Relaxed structures: Fm-3m BaS(100) on P63/mmc GaS(0001)

5 cells of BaS(100) on 9 of GaS(0001), with [001] along [1-100]; the film is strained by +0.8% and −3.0% in the plane and +0.7% along its normal. The learned potential PET-MAD placed the film on the substrate, for up to three pairs of terminations. DFT then relaxed up to 6 Å on each side of the interface, with the rest of the substrate held and the rest of the film rigid, and the same atoms of each slab alone.

The interface (30 Ba, 54 Ga and 84 S atoms), relaxed in r2SCAN+rVV10:
168
Lattice="0 6.198 0 -16.1028 -3.099 0 0 0 53.76" pbc="T T F"
S -12.524 -1.03 7.202
S -8.946 -1.03 7.202
S -5.367 -1.03 7.202
S -14.313 2.069 7.202
S -10.735 2.069 7.202
S -7.157 2.069 7.202
S -3.578 2.069 7.202
S 0 2.069 7.202
S -1.789 5.168 7.202
Ga -14.314 -2.063 8.282
Ga -10.735 -2.063 8.282
Ga -12.524 1.036 8.282
Ga -8.946 1.036 8.282
Ga -5.368 1.036 8.282
Ga -1.789 1.036 8.282
Ga -7.157 4.135 8.282
Ga -3.579 4.135 8.282
Ga 0 4.135 8.282
Ga -14.312 -2.067 10.727
Ga -16.101 1.032 10.727
Ga -12.522 1.032 10.727
Ga -8.944 1.032 10.727
Ga -5.366 1.032 10.727
Ga -1.787 1.032 10.727
Ga -10.733 4.131 10.727
Ga -7.155 4.131 10.727
Ga -3.576 4.131 10.727
S -12.524 -1.033 11.804
S -8.946 -1.033 11.804
S -5.368 -1.033 11.804
S -14.314 2.066 11.804
S -10.735 2.066 11.804
S -7.157 2.066 11.804
S -3.578 2.066 11.804
S 0 2.066 11.804
S -1.789 5.165 11.804
S -14.314 -2.066 14.955
S -10.735 -2.066 14.955
S -12.524 1.033 14.955
S -8.946 1.033 14.955
S -5.368 1.033 14.955
S -1.789 1.033 14.955
S -7.157 4.132 14.955
S -3.578 4.132 14.955
S 0 4.132 14.955
Ga -12.524 -1.033 16.029
Ga -8.946 -1.033 16.029
Ga -5.368 -1.033 16.029
Ga -14.314 2.066 16.029
Ga -10.735 2.066 16.029
Ga -7.157 2.066 16.029
Ga -3.578 2.066 16.029
Ga 0 2.066 16.029
Ga -1.789 5.165 16.029
Ga -12.524 -1.033 18.466
Ga -8.946 -1.033 18.466
Ga -5.368 -1.033 18.466
Ga -14.314 2.066 18.466
Ga -10.735 2.066 18.466
Ga -7.157 2.066 18.466
Ga -3.578 2.066 18.466
Ga 0 2.066 18.466
Ga -1.789 5.165 18.466
S -14.314 -2.066 19.539
S -10.735 -2.066 19.539
S -12.524 1.033 19.539
S -8.946 1.033 19.539
S -5.368 1.033 19.539
S -1.789 1.033 19.539
S -7.157 4.132 19.539
S -3.578 4.132 19.539
S 0 4.132 19.539
S -12.524 -1.033 22.69
S -8.946 -1.033 22.69
S -5.368 -1.033 22.69
S -14.314 2.066 22.69
S -10.735 2.066 22.69
S -7.157 2.066 22.69
S -3.578 2.066 22.69
S 0 2.066 22.69
S -1.789 5.165 22.69
Ga -14.312 -2.071 23.774
Ga -10.735 -2.059 23.753
Ga -12.523 1.032 23.761
Ga -8.948 1.032 23.76
Ga -5.364 1.029 23.769
Ga -1.79 1.037 23.754
Ga -7.159 4.127 23.774
Ga -3.578 4.136 23.755
Ga -0.004 4.128 23.768
Ga -14.309 -2.083 26.222
Ga -10.736 -2.057 26.183
Ga -12.522 1.018 26.197
Ga -8.947 1.019 26.196
Ga -5.359 1.013 26.212
Ga -1.786 1.033 26.185
Ga -7.162 4.115 26.221
Ga -3.581 4.131 26.186
Ga -0.009 4.112 26.21
S -16.099 -1.057 27.293
S -12.523 -1.04 27.295
S -8.948 -1.039 27.294
S -14.317 2.031 27.279
S -7.154 2.032 27.281
S -10.734 2.081 27.262
S -3.573 2.074 27.276
S -5.371 5.14 27.292
S -1.795 5.175 27.274
Ba -13.993 0.44 30.538
Ba -7.554 0.441 30.538
Ba -1.111 0.443 30.539
Ba -10.773 3.543 30.541
Ba -4.333 3.542 30.538
S -13.992 -2.649 30.589
S -10.773 0.437 30.581
S -4.331 0.443 30.583
S -7.554 3.549 30.589
S -1.112 3.541 30.582
Ba -13.994 -2.664 33.72
S -13.994 0.435 33.705
Ba -10.774 0.434 33.717
S -7.553 0.435 33.705
Ba -4.333 0.435 33.718
S -1.112 0.434 33.706
S -10.774 3.532 33.708
Ba -7.553 3.534 33.72
S -4.332 3.533 33.706
Ba -1.112 3.533 33.717
S -13.994 -2.666 36.93
Ba -13.994 0.433 36.93
S -10.774 0.433 36.93
Ba -7.553 0.433 36.93
S -4.333 0.433 36.93
Ba -1.112 0.433 36.93
Ba -10.774 3.532 36.93
S -7.553 3.532 36.93
Ba -4.333 3.532 36.93
S -1.112 3.532 36.93
Ba -13.994 -2.666 40.145
S -13.994 0.433 40.145
Ba -10.774 0.433 40.145
S -7.553 0.433 40.145
Ba -4.333 0.433 40.145
S -1.112 0.433 40.145
S -10.774 3.532 40.145
Ba -7.553 3.532 40.145
S -4.333 3.532 40.145
Ba -1.112 3.532 40.145
S -13.994 -2.661 43.372
Ba -13.989 0.435 43.363
S -10.774 0.438 43.372
Ba -7.548 0.435 43.363
S -4.333 0.438 43.372
Ba -1.107 0.435 43.363
Ba -10.768 3.534 43.363
S -7.553 3.537 43.372
Ba -4.327 3.534 43.363
S -1.112 3.537 43.372
Ba -13.99 -2.668 46.522
S -13.99 0.433 46.509
Ba -10.77 0.431 46.522
S -7.549 0.433 46.509
Ba -4.329 0.431 46.522
S -1.107 0.433 46.509
S -10.769 3.532 46.509
Ba -7.549 3.53 46.522
S -4.328 3.532 46.509
Ba -1.108 3.53 46.522

The strained slab of Fm-3m BaS(100) alone (30 Ba and 30 S atoms), relaxed in r2SCAN+rVV10:
60
Lattice="0 6.198 0 -16.1028 -3.099 0 0 0 30.24" pbc="T T F"
Ba -13.991 0.405 7.133
S -10.768 0.407 7.149
Ba -7.55 0.405 7.133
S -4.328 0.407 7.15
Ba -1.108 0.405 7.138
Ba -10.77 3.505 7.139
S -7.548 3.506 7.15
Ba -4.329 3.504 7.136
S -1.106 3.506 7.149
S -13.989 -2.692 7.15
Ba -13.994 -2.692 10.296
S -13.995 0.409 10.287
Ba -10.773 0.407 10.296
S -7.555 0.408 10.288
Ba -4.334 0.407 10.295
S -1.114 0.409 10.29
S -10.775 3.508 10.29
Ba -7.551 3.505 10.296
S -4.333 3.508 10.289
Ba -1.111 3.506 10.296
S -13.995 -2.692 13.516
Ba -13.995 0.407 13.516
S -10.775 0.407 13.516
Ba -7.554 0.407 13.516
S -4.334 0.407 13.516
Ba -1.113 0.407 13.516
Ba -10.775 3.506 13.516
S -7.554 3.506 13.516
Ba -4.334 3.506 13.516
S -1.113 3.506 13.516
Ba -13.995 -2.692 16.73
S -13.995 0.407 16.73
Ba -10.775 0.407 16.73
S -7.554 0.407 16.73
Ba -4.334 0.407 16.73
S -1.113 0.407 16.73
S -10.775 3.506 16.73
Ba -7.554 3.506 16.73
S -4.334 3.506 16.73
Ba -1.113 3.506 16.73
Ba -13.99 0.409 19.948
Ba -7.549 0.409 19.948
Ba -1.108 0.409 19.948
Ba -10.769 3.508 19.948
Ba -4.328 3.508 19.948
S -13.995 -2.688 19.957
S -10.775 0.411 19.957
S -4.334 0.411 19.957
S -7.554 3.51 19.957
S -1.113 3.51 19.957
S -13.991 0.407 23.094
Ba -10.771 0.405 23.107
S -7.55 0.407 23.094
Ba -4.33 0.405 23.107
S -1.109 0.407 23.094
Ba -13.991 3.504 23.107
S -10.77 3.506 23.094
Ba -7.55 3.504 23.107
S -4.329 3.506 23.094
Ba -1.109 3.504 23.107
